Relaxed structures: Au4Al with Pt on 3 of 16 Au sites and In on 1 of 4 Al sites

The cell and atoms relaxed within their starting symmetry. The learned potential PET-MAD chose the sites of any additives.

The crystal (Al3Au13InPt3), relaxed in r2SCAN:
20
Lattice="6.9708 0.0314 -0.0059 0.0315 7.0015 0.0295 -0.0059 0.0294 6.9571" pbc="T T T"
Au 6.105 4.966 0.294
Au 0.374 0.47 0.56
Au 1.438 3.232 0.947
Al 5.656 2.356 1.31
Au 3.296 0.987 1.431
Au 3.795 4.421 2.049
Al 1.29 5.647 2.277
Au 5.572 6.752 2.645
Pt 6.491 4.027 3.012
Au 0.881 1.451 3.18
Au 4.446 2.116 3.767
Pt 3.037 6.455 3.875
Au 2.071 3.834 4.379
Al 4.783 4.821 4.734
Au 0.312 6.069 4.906
Au 6.678 2.66 5.562
In 2.25 1.322 5.658
Au 4.906 0.25 5.966
Pt 4.048 3.167 6.488
Au 2.533 5.621 6.767
